Relaxed structures from a DFT study of interstitial H in amorphous InGaZnO4 (cooled at 270 K/ps)

They can include metastable forms and reference structures, such as a clean host or a free molecule. Learned potentials proposed many of the starting structures, and made any amorphous part.

A periodic cell (24 Ga, 24 In, 96 O and 24 Zn atoms), relaxed in r2SCAN:
168
Lattice="12.8664 0 0 0 12.8664 0 0 0 12.8664" pbc="T T T"
O 0.583 6.353 0.001
Zn 2.38 5.646 0.082
O 3.894 6.895 0.087
O 0.841 11.382 0.075
O 6.694 6.84 0.418
O 9.713 6.691 0.625
Zn 9.629 10.695 0.581
O 11.66 4.367 0.874
Ga 3.358 8.739 0.86
Zn 10.684 0.602 1.036
Zn 8.998 3.075 0.981
O 3.974 10.641 1.013
Zn 8.107 8.069 1.112
O 8.105 11.779 1.121
O 5.102 1.268 1.219
O 5.185 4.107 1.347
Zn 5.166 12.23 1.283
Ga 0.236 3.308 1.413
O 2.005 4.212 1.409
O 12.389 1.52 1.458
In 3.529 2.649 1.454
O 2.147 1.126 1.63
O 7.866 1.656 1.637
In 0.21 10.036 1.553
Ga 10.609 5.603 1.807
Zn 5.197 6.305 1.885
O 1.766 8.655 1.899
O 10.981 9.958 2.065
Zn 6.233 2.42 2.246
O 4.445 8.269 2.299
O 9.223 4.465 2.351
Zn 8.116 12.803 2.744
O 10.195 0.207 2.891
O 8.247 8.541 2.983
O 11.121 6.76 3.15
In 4.742 10.189 3.129
O 0.407 11.614 3.074
In 0.797 0.916 3.202
O 3.723 5.817 3.21
O 5.844 11.928 3.237
Ga 2.169 4.634 3.271
Zn 11.328 11.58 3.272
O 0.519 3.401 3.377
O 6.626 6.285 3.362
Ga 7.858 4.892 3.499
In 10.217 8.701 3.621
O 3.434 3.218 3.691
O 6.614 3.496 3.734
O 1.222 6.168 3.676
In 2.708 7.727 3.674
Zn 4.944 4.598 4.112
Ga 6.983 7.947 4.227
Ga 12.48 6.632 4.407
O 3.06 10.079 4.383
O 8.027 0.687 4.531
Zn 1.637 11.29 4.629
O 5.651 9.104 4.651
O 10.72 10.537 4.739
O 2.159 0.453 4.813
In 10.119 1.218 4.774
O 12.279 1.246 4.789
O 0.029 8.374 4.927
Zn 3.534 1.83 5.088
Ga 12.459 3.311 5.056
Zn 7.103 2.358 5.223
O 10.57 3.208 5.172
O 8.349 4.997 5.231
In 6.359 12.299 5.382
O 5.421 1.325 5.546
O 12.281 5.211 5.611
O 3.031 7.685 5.743
O 10.379 8.149 5.684
O 7.549 7.529 5.928
O 7.671 10.783 5.935
O 5.537 4.87 5.955
Ga 11.705 9.555 6.074
Zn 9.46 11.301 6.058
In 4.166 9.396 6.204
O 0.409 11.468 6.211
O 0.953 2.828 6.313
Ga 9.456 4.101 6.447
In 0.76 0.706 6.463
Ga 7.056 5.836 6.49
Zn 1.323 7.938 6.465
O 9.887 0.313 6.701
O 8.225 2.732 6.78
O 4.933 11.388 6.873
O 3.6 2.6 6.956
Ga 9.226 7.575 6.986
Ga 4.539 4.265 7.346
O 10.747 10.63 7.39
Ga 12.21 5.443 7.453
O 8.674 5.778 7.51
O 0.108 9.203 7.453
O 7.07 0.243 7.577
In 5.367 1.457 7.719
Ga 8.602 1.201 7.787
O 0.705 6.689 7.829
O 5.5 8.863 7.756
O 2.772 9.986 7.826
In 7.055 10.196 7.798
Ga 1.94 3.284 7.853
O 10.745 4.119 7.863
Ga 1.069 10.811 7.863
O 2.957 4.861 7.965
O 10.924 6.825 8.02
Zn 11.191 12.465 8.043
O 2.044 12.536 8.09
O 12.316 1.204 8.164
O 6.03 6.055 8.258
O 8.67 8.806 8.267
Ga 3.804 11.664 8.395
O 5.609 3.38 8.604
O 0.34 4.208 8.58
Ga 11.868 2.894 8.808
Ga 5.313 7.597 8.997
In 12.252 8.055 9.058
Zn 9.835 10.191 9.112
O 4.574 0.333 9.211
In 2.031 6.071 9.33
In 9.735 5.653 9.414
O 9.276 1.518 9.457
O 2.08 2.316 9.495
Ga 6.529 4.737 9.451
O 3.587 7.427 9.528
Zn 1.501 0.424 9.806
O 8.227 4.28 9.77
O 0.871 10.583 9.756
O 10.693 11.854 9.829
In 2.62 9.251 9.926
O 7.451 10.504 9.86
O 4.055 10.752 10.095
O 1.032 7.759 10.304
O 11.034 9.185 10.297
O 11.391 3.057 10.572
O 11.385 6.166 10.73
O 5.961 8.155 10.683
Zn 7.909 8.743 10.657
In 10.779 0.862 10.848
Zn 8.449 2.7 10.816
O 8.758 6.981 10.8
Zn 5.838 10.862 10.761
O 12.81 0.313 10.992
O 5.624 5.238 11.021
Ga 2.249 3.132 11.117
O 1.931 4.936 11.063
In 4.624 0.853 11.227
In 12.212 10.976 11.23
O 6.587 1.877 11.38
O 2.673 0.119 11.559
In 12.465 4.66 11.678
Ga 5.437 6.889 11.905
In 10.527 7.867 11.904
O 3.843 2.743 11.984
Ga 0.87 7.979 12.15
O 2.434 9.122 12.121
O 5.808 12.196 12.167
O 0.822 2.866 12.344
In 5.88 3.629 12.346
Zn 8.245 5.858 12.326
O 9.505 1.545 12.419
Zn 2.739 11.205 12.389
O 7.992 3.997 12.482
O 8.865 9.154 12.521
O 12.298 9.031 12.593
In 7.568 0.482 12.73
O 10.877 11.973 12.651
In 0.925 0.66 12.825

A periodic cell (24 Ga, 1 H, 24 In, 96 O and 24 Zn atoms, charge +1), relaxed in r2SCAN:
169
Lattice="12.8664 0 0 0 12.8664 0 0 0 12.8664" pbc="T T T"
O 0.623 6.405 0.019
Zn 2.405 5.647 0.08
O 3.902 6.912 0.074
O 0.79 11.413 0.051
O 6.685 6.87 0.437
O 9.717 6.77 0.638
Zn 9.553 10.732 0.581
Ga 3.347 8.739 0.842
O 11.647 4.434 0.871
Zn 10.666 0.638 1.016
O 3.956 10.641 1
Zn 8.946 3.178 1.096
Zn 8.084 8.115 1.121
O 8.042 11.863 1.055
O 5.149 1.241 1.198
Zn 5.197 12.19 1.181
O 5.226 4.088 1.299
O 12.364 1.538 1.419
In 3.546 2.628 1.392
Ga 0.211 3.327 1.353
O 2.002 4.189 1.362
In 0.192 10.058 1.542
O 2.13 1.135 1.571
O 7.882 1.71 1.633
Ga 10.615 5.671 1.812
Zn 5.172 6.326 1.882
O 1.743 8.67 1.868
O 10.939 9.997 2.024
Zn 6.219 2.467 2.227
O 4.406 8.262 2.31
O 9.201 4.58 2.383
Zn 8.095 12.826 2.705
O 10.169 0.21 2.845
O 8.226 8.573 2.996
O 0.387 11.637 3.05
O 11.138 6.816 3.147
In 4.665 10.189 3.092
In 0.804 0.947 3.167
Ga 2.158 4.606 3.229
O 3.696 5.8 3.176
O 5.795 11.911 3.176
O 0.525 3.374 3.332
Zn 11.315 11.596 3.256
O 6.568 6.343 3.39
Ga 7.809 4.962 3.506
O 1.189 6.139 3.627
In 10.21 8.723 3.596
O 3.457 3.196 3.658
O 6.612 3.52 3.75
In 2.637 7.714 3.654
Zn 4.916 4.62 4.131
Ga 6.958 7.995 4.245
O 2.999 10.058 4.346
Ga 12.482 6.645 4.415
O 8.006 0.62 4.519
Zn 1.601 11.295 4.609
In 10.111 1.247 4.701
O 5.684 9.235 4.667
O 10.704 10.54 4.713
O 2.154 0.452 4.786
O 12.269 1.251 4.759
O 0.069 8.382 4.932
O 10.537 3.248 5.03
Ga 12.449 3.315 5.012
Zn 3.521 1.838 5.086
Zn 7.108 2.291 5.162
O 8.341 5.139 5.211
In 6.217 12.18 5.248
O 5.477 1.267 5.639
O 12.289 5.199 5.587
O 10.416 8.134 5.649
O 3.001 7.664 5.719
O 5.504 4.963 5.964
O 7.53 7.643 5.993
Zn 9.478 11.378 6.017
Ga 11.721 9.571 6.064
O 7.665 10.961 6.068
In 4.09 9.403 6.165
O 0.371 11.442 6.194
O 0.953 2.839 6.271
Ga 9.452 4.156 6.341
In 0.754 0.711 6.435
Ga 7.039 5.905 6.525
Zn 1.307 7.91 6.504
O 9.938 0.383 6.657
O 8.235 2.763 6.697
O 4.819 11.419 6.743
O 3.589 2.635 6.916
Ga 9.372 7.434 6.964
Ga 4.49 4.313 7.328
O 10.726 10.651 7.34
Ga 12.244 5.327 7.447
O 8.675 5.737 7.506
O 0.066 9.171 7.492
In 7.179 9.717 7.583
In 5.302 1.539 7.735
O 10.737 4.056 7.716
O 5.388 8.815 7.735
Ga 8.864 1.426 7.781
O 0.7 6.621 7.846
O 2.729 9.952 7.794
Ga 1.045 10.795 7.847
Ga 1.858 3.271 7.873
O 2.9 4.843 7.979
O 10.954 6.72 7.985
O 2.047 12.533 8.036
Zn 11.249 12.462 8.004
O 7.252 0.562 8.069
O 12.402 1.175 8.202
O 6.09 6.082 8.293
O 8.812 8.626 8.274
Ga 3.788 11.663 8.325
O 5.587 3.44 8.571
O 0.244 4.078 8.635
H 7.201 12.745 8.75
Ga 11.612 2.82 8.872
Ga 5.297 7.578 9.027
Zn 9.825 10.14 9.047
In 12.222 7.968 9.092
O 4.664 0.274 9.158
O 9.872 1.756 9.283
In 2.048 6.095 9.348
Ga 6.594 4.713 9.445
In 9.813 5.602 9.449
O 2.145 2.289 9.485
O 3.602 7.417 9.606
O 7.464 10.438 9.643
Zn 1.374 0.445 9.713
O 8.283 4.197 9.716
O 0.898 10.664 9.747
O 10.632 11.784 9.74
In 2.634 9.278 9.908
O 4.08 10.748 10
O 1.066 7.816 10.288
O 11.051 9.226 10.28
O 11.077 3.663 10.543
Zn 7.914 8.737 10.642
Zn 5.883 10.854 10.617
O 11.483 6.418 10.692
O 5.979 8.179 10.684
O 8.776 6.957 10.797
In 10.639 0.564 10.92
O 12.717 0.359 10.966
Zn 9.141 3.085 11.009
O 5.693 5.259 11.012
Ga 2.202 3.14 11.1
O 1.906 4.955 11.065
In 4.564 0.843 11.181
In 12.239 10.919 11.208
O 6.475 1.867 11.336
O 2.622 0.106 11.508
In 12.478 4.84 11.679
Ga 5.451 6.903 11.901
In 10.509 7.943 11.904
O 3.788 2.75 11.986
Ga 0.883 8.018 12.134
O 2.436 9.166 12.108
O 5.796 12.16 12.064
O 9.482 1.57 12.338
O 0.715 2.899 12.264
In 5.914 3.617 12.284
Zn 8.24 5.922 12.364
Zn 2.703 11.227 12.393
O 8.063 4.044 12.493
O 8.812 9.192 12.494
O 12.303 9.061 12.585
O 10.817 11.979 12.604
In 7.471 0.593 12.692
In 0.896 0.69 12.771

A periodic cell (24 Ga, 1 H, 24 In, 96 O and 24 Zn atoms, charge +1), relaxed in HSE06:
169
Lattice="12.8664 0 0 0 12.8664 0 0 0 12.8664" pbc="T T T"
O 0.798 11.406 0.043
Zn 2.388 5.646 0.063
O 3.9 6.907 0.065
O 6.689 6.874 0.417
O 9.728 6.757 0.611
Zn 9.579 10.735 0.562
Ga 3.326 8.736 0.842
O 11.66 4.433 0.874
Zn 10.673 0.627 0.999
O 3.948 10.626 1.001
O 8.088 11.888 1.043
Zn 8.924 3.201 1.095
Zn 8.1 8.102 1.112
O 5.102 1.256 1.247
Zn 5.16 12.213 1.224
O 5.229 4.086 1.289
O 12.367 1.532 1.409
In 3.533 2.643 1.386
Ga 0.218 3.315 1.35
O 2.004 4.197 1.366
In 0.198 10.061 1.528
O 2.11 1.165 1.573
O 7.867 1.725 1.607
Ga 10.616 5.668 1.799
Zn 5.176 6.317 1.876
O 1.736 8.678 1.886
O 10.966 9.99 2.027
Zn 6.208 2.469 2.233
O 4.382 8.255 2.306
O 9.203 4.588 2.392
Zn 8.145 12.859 2.687
O 10.2 0.223 2.853
O 8.245 8.564 2.986
O 0.401 11.643 3.036
O 11.138 6.811 3.136
In 4.647 10.172 3.094
In 0.801 0.947 3.164
Ga 2.159 4.599 3.228
O 3.699 5.793 3.173
O 5.764 11.891 3.192
O 0.523 3.375 3.33
Zn 11.332 11.589 3.258
O 6.584 6.333 3.372
Ga 7.812 4.951 3.523
O 1.2 6.132 3.64
In 2.653 7.688 3.642
In 10.22 8.72 3.585
O 3.453 3.201 3.662
O 6.612 3.513 3.755
Zn 4.912 4.611 4.136
Ga 6.963 7.99 4.223
Ga 12.478 6.621 4.399
O 3.029 10.096 4.383
O 8.017 0.634 4.503
O 5.683 9.219 4.641
Zn 1.613 11.318 4.604
In 10.125 1.238 4.714
O 10.716 10.528 4.705
O 2.151 0.471 4.78
O 12.278 1.25 4.755
O 0.033 8.349 4.94
Ga 12.462 3.306 5.015
Zn 3.515 1.851 5.099
O 10.553 3.222 5.079
Zn 7.108 2.287 5.175
O 8.33 5.082 5.233
In 6.226 12.18 5.233
O 12.283 5.19 5.587
O 10.371 8.155 5.638
O 5.487 1.24 5.67
O 3 7.684 5.692
O 7.523 7.588 5.938
O 5.492 4.944 5.97
Zn 9.48 11.34 6.012
Ga 11.705 9.533 6.058
O 7.655 10.984 6.089
In 4.116 9.39 6.165
O 0.403 11.475 6.207
O 0.975 2.828 6.261
In 0.761 0.715 6.431
Ga 9.456 4.141 6.362
Ga 7.023 5.888 6.513
Zn 1.303 7.899 6.481
O 9.919 0.361 6.649
O 8.242 2.749 6.714
O 4.912 11.379 6.826
O 3.605 2.626 6.934
Ga 9.274 7.513 6.936
O 10.755 10.649 7.322
Ga 4.504 4.3 7.352
Ga 12.214 5.351 7.443
O 8.652 5.791 7.504
O 0.082 9.177 7.47
O 5.428 8.771 7.702
In 7.079 9.915 7.697
Ga 8.86 1.405 7.783
In 5.298 1.518 7.756
O 10.709 4.103 7.765
O 0.693 6.62 7.838
O 2.752 9.955 7.79
Ga 1.067 10.793 7.836
Ga 1.854 3.276 7.868
O 2.909 4.831 7.987
O 10.933 6.781 7.961
Zn 11.246 12.471 7.994
O 7.251 0.56 8.12
O 2.07 12.527 8.053
O 12.399 1.187 8.175
O 8.729 8.731 8.233
O 6.058 6.039 8.291
Ga 3.793 11.652 8.351
O 5.609 3.415 8.576
O 0.234 4.086 8.593
Ga 11.624 2.826 8.869
H 7.195 12.81 8.857
Ga 5.293 7.557 9.007
Zn 9.882 10.123 9.015
In 12.237 7.974 9.062
O 4.668 0.269 9.193
O 9.876 1.742 9.266
In 2.04 6.085 9.332
Ga 6.604 4.695 9.448
In 9.754 5.704 9.395
O 2.131 2.305 9.486
O 3.582 7.419 9.553
Zn 1.404 0.454 9.722
O 8.311 4.245 9.736
O 7.392 10.497 9.726
O 0.893 10.631 9.733
O 10.655 11.782 9.739
In 2.618 9.259 9.896
O 4.042 10.737 10.03
O 1.052 7.796 10.274
O 11.069 9.202 10.263
O 11.175 3.501 10.604
O 11.433 6.357 10.676
O 5.958 8.15 10.667
Zn 7.876 8.779 10.672
Zn 5.815 10.888 10.7
O 8.761 7.006 10.783
In 10.677 0.58 10.9
O 12.741 0.344 10.965
Zn 9.201 3.1 10.993
O 1.887 4.95 11.044
O 5.712 5.243 11.018
Ga 2.202 3.143 11.103
In 4.561 0.866 11.207
In 12.248 10.921 11.195
O 6.464 1.866 11.368
O 2.633 0.117 11.526
In 12.463 4.815 11.676
Ga 5.446 6.889 11.896
In 10.508 7.932 11.878
O 3.791 2.764 11.984
Ga 0.864 8.012 12.112
O 2.421 9.142 12.102
O 5.774 12.197 12.123
O 9.48 1.535 12.309
O 0.745 2.892 12.285
In 5.932 3.619 12.294
Zn 8.24 5.929 12.335
Zn 2.704 11.216 12.38
O 8.082 4.047 12.472
O 8.832 9.191 12.495
O 12.295 9.059 12.568
O 10.846 11.975 12.582
In 7.491 0.593 12.685
In 0.901 0.685 12.773
O 0.607 6.399 12.853

A periodic cell (24 Ga, 24 In, 96 O and 24 Zn atoms), relaxed in HSE06:
168
Lattice="12.8664 0 0 0 12.8664 0 0 0 12.8664" pbc="T T T"
Zn 2.381 5.648 0.073
O 3.899 6.907 0.091
O 0.831 11.393 0.089
O 6.695 6.839 0.419
O 9.728 6.686 0.624
Zn 9.622 10.693 0.583
O 11.683 4.379 0.88
Ga 3.349 8.751 0.866
Zn 10.685 0.584 1.035
Zn 8.974 3.08 0.98
O 3.984 10.641 1.024
Zn 8.125 8.046 1.129
O 8.1 11.793 1.11
O 5.083 1.254 1.242
O 5.186 4.075 1.336
Zn 5.194 12.219 1.293
O 12.384 1.523 1.448
Ga 0.248 3.303 1.414
O 2.014 4.209 1.405
In 3.529 2.642 1.451
In 0.204 10.04 1.549
O 2.115 1.162 1.627
O 7.857 1.654 1.631
Ga 10.616 5.598 1.808
Zn 5.2 6.335 1.896
O 1.76 8.673 1.903
O 10.995 9.941 2.082
Zn 6.229 2.428 2.24
O 9.221 4.474 2.348
O 4.428 8.281 2.308
Zn 8.114 12.802 2.749
O 10.199 0.202 2.903
O 8.269 8.522 3.002
In 4.741 10.188 3.148
O 0.4 11.621 3.07
In 0.779 0.914 3.197
O 3.73 5.82 3.205
O 11.134 6.751 3.151
Ga 2.18 4.635 3.258
Zn 11.324 11.563 3.288
O 5.851 11.905 3.259
O 0.524 3.404 3.373
O 6.637 6.288 3.365
Ga 7.864 4.892 3.508
In 10.234 8.683 3.625
O 3.438 3.227 3.685
O 6.625 3.5 3.739
O 1.237 6.167 3.676
In 2.711 7.724 3.668
Zn 4.951 4.599 4.114
Ga 6.991 7.944 4.24
Ga 12.494 6.623 4.404
O 3.061 10.095 4.378
O 8.03 0.673 4.542
Zn 1.639 11.309 4.627
O 5.651 9.091 4.654
O 10.707 10.516 4.747
O 2.135 0.471 4.805
In 10.116 1.226 4.773
O 12.274 1.25 4.784
O 0.015 8.36 4.941
Zn 3.524 1.834 5.083
Ga 12.467 3.306 5.051
Zn 7.096 2.336 5.221
O 10.576 3.207 5.158
O 8.367 5.022 5.231
In 6.338 12.303 5.427
O 5.405 1.328 5.547
O 12.295 5.206 5.61
O 3.019 7.713 5.724
O 10.383 8.132 5.68
O 7.555 7.534 5.945
O 5.535 4.896 5.961
O 7.657 10.802 5.978
Ga 11.681 9.543 6.088
Zn 9.453 11.314 6.052
In 4.149 9.413 6.195
O 0.411 11.481 6.223
O 0.948 2.818 6.322
Ga 9.467 4.1 6.436
In 0.748 0.707 6.46
Ga 7.064 5.837 6.495
Zn 1.314 7.947 6.467
O 9.874 0.324 6.693
O 8.238 2.744 6.76
O 4.857 11.407 6.818
O 3.601 2.625 6.952
Ga 9.259 7.529 6.979
Ga 4.537 4.285 7.346
O 10.722 10.635 7.393
Ga 12.223 5.437 7.451
O 8.682 5.761 7.511
O 0.084 9.213 7.459
O 7.042 0.305 7.558
In 5.343 1.482 7.721
Ga 8.59 1.218 7.774
O 0.708 6.692 7.835
O 5.47 8.855 7.751
O 2.75 9.972 7.823
In 7.12 10.025 7.769
Ga 1.942 3.29 7.854
O 10.754 4.115 7.852
Ga 1.066 10.815 7.867
O 2.959 4.866 7.983
O 10.94 6.804 8.031
Zn 11.165 12.474 8.047
O 2.04 12.535 8.095
O 12.308 1.204 8.155
O 6.037 6.066 8.267
O 8.728 8.746 8.266
Ga 3.8 11.672 8.372
O 5.615 3.399 8.589
O 0.343 4.207 8.569
Ga 11.876 2.896 8.797
Ga 5.292 7.593 9.001
In 12.253 8.055 9.054
Zn 9.845 10.188 9.127
O 4.569 0.345 9.207
In 2.032 6.086 9.332
O 9.266 1.508 9.449
In 9.738 5.652 9.418
O 2.073 2.32 9.494
Ga 6.529 4.745 9.453
O 3.571 7.445 9.533
Zn 1.502 0.424 9.812
O 8.226 4.295 9.781
O 7.473 10.451 9.816
O 0.87 10.597 9.762
O 10.704 11.865 9.844
In 2.622 9.276 9.925
O 4.084 10.746 10.043
O 1.031 7.779 10.293
O 11.044 9.172 10.3
O 11.405 3.048 10.561
O 11.376 6.143 10.744
O 5.963 8.123 10.678
Zn 7.895 8.724 10.713
Zn 5.869 10.91 10.698
In 10.78 0.876 10.838
Zn 8.432 2.693 10.802
O 8.776 6.972 10.81
O 12.804 0.323 11.007
O 1.936 4.937 11.049
O 5.626 5.23 11.028
Ga 2.249 3.137 11.111
In 4.617 0.848 11.223
In 12.213 10.989 11.234
O 6.578 1.878 11.391
O 2.675 0.114 11.572
In 12.465 4.656 11.685
Ga 5.436 6.879 11.912
In 10.534 7.859 11.901
O 3.842 2.732 11.973
Ga 0.869 7.994 12.134
O 2.434 9.132 12.119
O 5.822 12.209 12.141
O 0.824 2.88 12.339
In 5.872 3.623 12.339
Zn 8.251 5.851 12.332
O 9.501 1.525 12.408
Zn 2.729 11.216 12.434
O 7.977 3.991 12.48
O 8.873 9.137 12.534
O 12.297 9.034 12.591
In 7.568 0.492 12.73
O 10.886 11.95 12.663
In 0.921 0.669 12.823
O 0.595 6.365 12.84

A periodic cell (24 Ga, 1 H, 24 In, 96 O and 24 Zn atoms, charge -1), relaxed in r2SCAN:
169
Lattice="12.8664 0 0 0 12.8664 0 0 0 12.8664" pbc="T T T"
Zn 2.4 5.639 0.087
O 0.638 6.441 0.061
O 3.889 6.895 0.089
O 0.777 11.419 0.055
O 6.678 6.833 0.415
Zn 9.553 10.722 0.589
O 9.717 6.74 0.661
O 11.651 4.46 0.93
Ga 3.355 8.775 0.872
Zn 10.627 0.613 1.048
O 3.947 10.673 1.041
Zn 8.967 3.118 1.067
Zn 8.078 8.071 1.124
O 8.062 11.864 1.069
O 5.045 1.253 1.284
Zn 5.166 12.219 1.267
O 12.319 1.544 1.446
In 3.487 2.658 1.426
Ga 0.18 3.315 1.392
O 5.156 4.104 1.351
O 1.942 4.203 1.396
O 2.059 1.177 1.539
In 0.171 10.047 1.524
O 7.818 1.702 1.653
Ga 10.588 5.661 1.872
Zn 5.166 6.317 1.879
O 1.757 8.7 1.905
O 10.93 9.969 2.04
Zn 6.163 2.405 2.299
O 4.459 8.27 2.276
O 9.211 4.506 2.405
Zn 8.043 12.82 2.745
O 10.139 0.203 2.892
O 8.237 8.536 2.988
O 0.381 11.635 2.985
In 0.76 0.932 3.15
In 4.827 10.171 3.118
O 3.682 5.818 3.188
O 11.135 6.8 3.2
Zn 11.307 11.596 3.248
O 5.925 11.919 3.233
Ga 2.12 4.632 3.261
O 0.496 3.362 3.409
O 6.596 6.271 3.355
Ga 7.809 4.876 3.525
O 1.177 6.171 3.637
In 10.204 8.721 3.647
O 3.395 3.222 3.687
In 2.664 7.735 3.673
O 6.564 3.484 3.769
Zn 4.894 4.613 4.126
Ga 6.991 7.912 4.233
O 3.126 10.034 4.323
O 8.014 0.719 4.546
Ga 12.489 6.658 4.476
Zn 1.66 11.185 4.453
O 2.162 0.435 4.7
O 5.667 9.066 4.652
O 10.743 10.546 4.718
In 10.094 1.201 4.801
O 12.252 1.177 4.774
O 0.104 8.382 4.987
Zn 3.52 1.81 5.071
Ga 12.436 3.263 5.105
O 10.551 3.193 5.186
Zn 7.077 2.372 5.285
O 8.293 4.952 5.253
In 6.399 12.304 5.42
O 5.389 1.302 5.555
O 12.333 5.181 5.63
O 3.002 7.646 5.728
O 10.443 8.117 5.665
O 7.577 7.49 5.916
O 7.688 10.744 5.881
O 5.487 4.864 5.968
O 0.495 11.193 5.985
Zn 9.457 11.271 6.02
Ga 11.831 9.635 6.067
In 4.152 9.336 6.186
In 0.799 0.508 6.34
O 0.752 2.662 6.496
Ga 9.437 4.112 6.473
Ga 7.034 5.823 6.536
Zn 1.374 8.08 6.591
O 9.895 0.32 6.759
O 8.226 2.736 6.828
O 3.529 2.566 6.944
O 5.079 11.247 6.885
Ga 9.288 7.521 6.96
Ga 4.465 4.23 7.337
O 10.629 10.485 7.338
O 7.072 0.283 7.524
Ga 12.224 5.46 7.463
O 8.679 5.753 7.514
O 0.082 9.28 7.599
In 5.309 1.425 7.735
O 5.498 8.698 7.678
In 7.035 10.045 7.705
O 10.751 4.173 7.828
O 0.704 6.72 7.831
O 2.726 9.866 7.778
Ga 8.597 1.216 7.852
Ga 1.844 3.208 7.915
Ga 1.076 10.945 7.865
O 2.412 12.497 7.912
O 2.876 4.786 7.988
O 10.917 6.817 8.028
Zn 11.09 12.268 8.031
O 0.021 12.686 8.135
O 6.009 5.978 8.262
O 8.624 8.677 8.26
Ga 3.948 11.59 8.376
O 5.527 3.34 8.602
O 0.295 4.284 8.725
H 11.895 1.652 8.888
Ga 5.297 7.524 8.995
Ga 11.682 3.139 9.09
In 12.227 8.027 9.114
Zn 9.742 10.066 9.094
O 4.788 0.221 9.284
In 1.998 6.059 9.336
O 1.993 2.227 9.521
Ga 6.484 4.655 9.463
In 9.781 5.652 9.476
O 9.226 1.54 9.554
O 3.59 7.365 9.568
Zn 1.402 0.252 9.657
O 8.194 4.321 9.774
O 7.467 10.456 9.767
O 1.049 10.742 9.843
O 10.528 11.725 9.807
In 2.659 9.253 9.88
O 4.199 10.63 9.987
O 1.082 7.821 10.3
O 11.047 9.25 10.314
O 10.892 3.844 10.629
Zn 7.865 8.711 10.64
O 11.514 6.491 10.729
O 5.985 8.068 10.652
Zn 5.93 11.041 10.673
O 8.8 6.99 10.838
In 10.558 0.58 10.891
Zn 8.874 2.978 10.934
O 12.651 0.352 10.975
O 5.58 5.2 11.026
Ga 2.122 3.126 11.114
O 1.893 4.951 11.093
In 4.538 0.894 11.235
In 12.234 10.961 11.181
O 6.465 1.91 11.415
O 2.604 0.093 11.505
In 12.426 4.915 11.767
Ga 5.416 6.86 11.895
In 10.507 7.969 11.941
O 3.716 2.757 12.013
Ga 0.904 8.034 12.131
O 2.466 9.167 12.125
O 5.766 12.233 12.164
O 0.626 2.928 12.273
O 9.507 1.6 12.443
In 5.888 3.64 12.368
Zn 8.254 5.895 12.353
Zn 2.682 11.224 12.404
O 8.018 4.033 12.527
O 8.798 9.18 12.529
O 12.317 9.065 12.589
O 10.801 11.979 12.62
In 7.497 0.591 12.712
In 0.838 0.692 12.747
